Relaxed structures: R-3m As(0001) on P63/mmc PtSn(10-10)

11 cells of As(0001) on 6 of PtSn(10-10), with [4-510] along [2-42-3]; the film is strained by +1.0% and −0.8% in the plane and +0.0% along its normal. The learned potential PET-MAD placed the film on the substrate, for up to three pairs of terminations. DFT then relaxed up to 6 Å on each side of the interface, with the rest of the substrate held and the rest of the film rigid, and the same atoms of each slab alone.

The interface (As88Pt48Sn48), relaxed in r2SCAN+rVV10:
184
Lattice="8.2561 5.4663 0 -8.2561 10.9326 0 0 0 40.32" pbc="T T F"
Sn -0.001 1.37 6.669
Sn -4.129 6.836 6.669
Sn -0.001 6.836 6.669
Sn 4.127 6.836 6.669
Sn -4.129 12.302 6.669
Sn -0.001 12.302 6.669
Pt -2.067 2.757 7.726
Pt 2.06 2.757 7.726
Pt -2.068 5.452 7.729
Pt 2.06 5.452 7.729
Pt 6.188 5.452 7.729
Pt -6.196 8.223 7.726
Pt -2.067 8.223 7.726
Pt 2.061 8.223 7.726
Pt -6.196 10.918 7.729
Pt -2.068 10.918 7.729
Pt 2.06 10.918 7.729
Pt -2.068 13.689 7.726
Sn -0.001 4.101 8.863
Sn 4.127 4.101 8.863
Sn -4.129 9.567 8.863
Sn -0.001 9.567 8.863
Sn 4.127 9.567 8.863
Sn -0.001 15.034 8.863
Sn 2.066 1.369 10.061
Sn -2.062 6.836 10.061
Sn 2.066 6.836 10.061
Sn 6.194 6.836 10.061
Sn -2.062 12.302 10.061
Sn 2.066 12.302 10.061
Pt -0.001 2.734 11.242
Pt 4.127 2.734 11.242
Pt -0.002 5.465 11.24
Pt 4.126 5.465 11.24
Pt 8.254 5.465 11.24
Pt -4.129 8.2 11.242
Pt -0.001 8.2 11.242
Pt 4.127 8.2 11.242
Pt -4.13 10.932 11.24
Pt -0.002 10.932 11.24
Pt 4.126 10.932 11.24
Pt -0.001 13.667 11.242
Sn -2.064 4.1 12.416
Sn 2.064 4.1 12.416
Sn 6.192 4.1 12.416
Sn -6.192 9.566 12.416
Sn -2.064 9.566 12.416
Sn 2.064 9.566 12.416
Sn 0 1.367 13.608
Sn -4.128 6.833 13.608
Sn 0 6.833 13.608
Sn 4.128 6.833 13.608
Sn -4.128 12.299 13.608
Sn 0 12.299 13.608
Pt 2.073 2.721 14.775
Pt -2.044 5.472 14.784
Pt 2.078 5.466 14.807
Pt 6.223 5.47 14.839
Pt -2.082 8.211 14.818
Pt 2.043 8.207 14.787
Pt 6.186 8.193 14.781
Pt -6.207 10.938 14.815
Pt -2.075 10.953 14.783
Pt 2.053 10.952 14.779
Pt -2.044 13.666 14.786
Pt 2.06 13.669 14.831
Sn 4.122 9.591 15.916
Sn 0.01 4.025 15.973
Sn 4.143 4.042 15.961
Sn -4.136 9.645 15.987
Sn -0.015 9.633 15.963
Sn 0.006 15.016 16.057
Sn 2.084 6.863 17.146
Sn -2.108 6.819 17.154
Sn 6.326 6.903 17.193
Sn -6.124 12.339 17.186
Sn -2.081 12.315 17.171
Sn 1.956 12.268 17.185
Pt -0.031 5.496 18.203
Pt 4.205 5.546 18.181
Pt -4.209 8.171 18.225
Pt -0.01 8.17 18.207
Pt 4.16 8.219 18.221
Pt 4.058 10.958 18.249
Pt -0.087 10.897 18.433
Pt -8.131 10.994 18.412
Pt 4.16 2.776 18.458
Pt -4.081 10.941 18.471
Pt -0.059 13.663 18.481
Pt 0.101 2.764 18.551
Sn -2.098 4.172 19.304
Sn 6.207 4.283 19.331
Sn 2.116 4.352 19.264
Sn -2.104 9.315 19.374
Sn -6.16 9.499 19.398
Sn 2.045 9.46 19.357
As -0.228 12.211 20.561
As -4.102 12.369 20.58
As 0.298 1.585 20.799
As 3.386 10.859 21.449
As 4.929 7.415 21.499
As -1.095 4.988 21.807
As 1.208 7.874 21.78
As 2.646 4.459 21.912
As -2.404 8.454 22.015
As -6.129 8.935 22.022
As -1.753 14.919 21.968
As -2.161 12.498 22.155
As 2.355 2.039 22.255
As 1.416 12.022 22.473
As -1.211 2.665 22.641
As 3.28 8.758 22.862
As -0.332 9.34 23.036
As 4.733 5.328 23.062
As -2.825 6.19 23.082
As -4.106 9.874 23.079
As 0.332 15.744 23.055
As 0.952 5.732 23.175
As 4.507 3.044 25.214
As 0.746 3.547 25.223
As -2.99 4.056 25.233
As 2.99 6.527 25.238
As -0.76 7.067 25.157
As -4.495 7.559 25.192
As 0.009 13.529 25.169
As 6.747 6.017 25.253
As 1.497 9.99 25.263
As -2.24 10.481 25.259
As -5.999 10.973 25.256
As 0.515 1.374 26.511
As 2.766 4.356 26.511
As -0.987 4.853 26.511
As 5.018 7.337 26.511
As 1.265 7.834 26.511
As -2.488 8.331 26.511
As -6.24 8.828 26.511
As 3.517 10.816 26.511
As -0.236 11.313 26.511
As -3.989 11.81 26.511
As -1.737 14.791 26.511
As 2.516 2.202 28.802
As -1.237 2.699 28.802
As 4.768 5.184 28.802
As 1.015 5.681 28.802
As -2.738 6.178 28.802
As 3.267 8.663 28.802
As -0.486 9.159 28.802
As -4.239 9.656 28.802
As 1.766 12.141 28.802
As -1.987 12.638 28.802
As 0.264 15.62 28.802
As 4.523 3.026 30.078
As 0.77 3.523 30.078
As -2.982 4.02 30.078
As 6.775 6.008 30.078
As 3.022 6.504 30.078
As -0.731 7.001 30.078
As -4.484 7.498 30.078
As 1.521 9.983 30.078
As -2.232 10.48 30.078
As -5.985 10.977 30.078
As 0.02 13.462 30.078
As 0.544 1.365 32.37
As 2.796 4.347 32.37
As -0.957 4.844 32.37
As 5.048 7.328 32.37
As 1.295 7.825 32.37
As -2.458 8.322 32.37
As -6.211 8.819 32.37
As 3.546 10.807 32.37
As -0.206 11.304 32.37
As -3.959 11.801 32.37
As -1.707 14.782 32.37
As 2.551 2.188 33.661
As -1.202 2.685 33.661
As 4.803 5.17 33.661
As 1.05 5.667 33.661
As -2.703 6.164 33.661
As 3.302 8.649 33.661
As -0.451 9.146 33.661
As -4.204 9.642 33.661
As 1.801 12.127 33.661
As -1.952 12.624 33.661
As 0.299 15.606 33.661

The strained slab of R-3m As(0001) alone (As88), relaxed in r2SCAN+rVV10:
88
Lattice="8.2561 5.4663 0 -8.2561 10.9326 0 0 0 25.6" pbc="T T F"
As 0.482 1.423 6.801
As 2.734 4.408 6.801
As -1.02 4.904 6.802
As 4.986 7.39 6.799
As 1.233 7.885 6.801
As -2.52 8.383 6.801
As -6.271 8.879 6.8
As 3.484 10.866 6.8
As -0.267 11.365 6.802
As -4.022 11.864 6.802
As -1.769 14.844 6.801
As 2.486 2.251 8.091
As -1.264 2.747 8.091
As 4.741 5.234 8.09
As 0.987 5.73 8.091
As -2.767 6.227 8.091
As 3.239 8.71 8.091
As -0.513 9.208 8.091
As -4.266 9.707 8.091
As 1.74 12.19 8.091
As -2.014 12.687 8.091
As 0.238 15.666 8.092
As 4.51 3.061 10.375
As 0.756 3.558 10.376
As -2.996 4.055 10.376
As 6.761 6.043 10.376
As 3.01 6.54 10.376
As -0.745 7.037 10.375
As -4.496 7.534 10.376
As 1.508 10.019 10.376
As -2.245 10.515 10.375
As -5.998 11.012 10.377
As 0.007 13.497 10.376
As 0.513 1.401 11.652
As 2.765 4.383 11.652
As -0.988 4.88 11.652
As 5.016 7.364 11.652
As 1.264 7.861 11.652
As -2.489 8.358 11.652
As -6.242 8.855 11.652
As 3.515 10.843 11.652
As -0.237 11.34 11.652
As -3.99 11.837 11.652
As -1.739 14.818 11.652
As 2.514 2.229 13.943
As -1.238 2.726 13.943
As 4.766 5.211 13.943
As 1.013 5.708 13.943
As -2.739 6.205 13.943
As 3.265 8.689 13.943
As -0.488 9.186 13.943
As -4.24 9.683 13.943
As 1.764 12.168 13.943
As -1.989 12.665 13.943
As 0.263 15.647 13.943
As 4.522 3.053 15.218
As 0.769 3.55 15.218
As -2.984 4.047 15.218
As 6.773 6.034 15.218
As 3.02 6.531 15.218
As -0.732 7.028 15.218
As -4.485 7.525 15.218
As 1.519 10.01 15.218
As -2.233 10.507 15.218
As -5.986 11.004 15.218
As 0.018 13.488 15.218
As 0.543 1.392 17.51
As 2.794 4.373 17.51
As -0.959 4.87 17.51
As 5.046 7.355 17.51
As 1.293 7.852 17.51
As -2.46 8.349 17.51
As -6.212 8.846 17.51
As 3.545 10.834 17.51
As -0.208 11.331 17.51
As -3.961 11.828 17.51
As -1.709 14.809 17.51
As 2.549 2.215 18.802
As -1.203 2.712 18.802
As 4.801 5.197 18.802
As 1.048 5.694 18.802
As -2.704 6.191 18.802
As 3.3 8.675 18.802
As -0.453 9.172 18.802
As -4.206 9.669 18.802
As 1.799 12.154 18.802
As -1.954 12.651 18.802
As 0.298 15.632 18.802
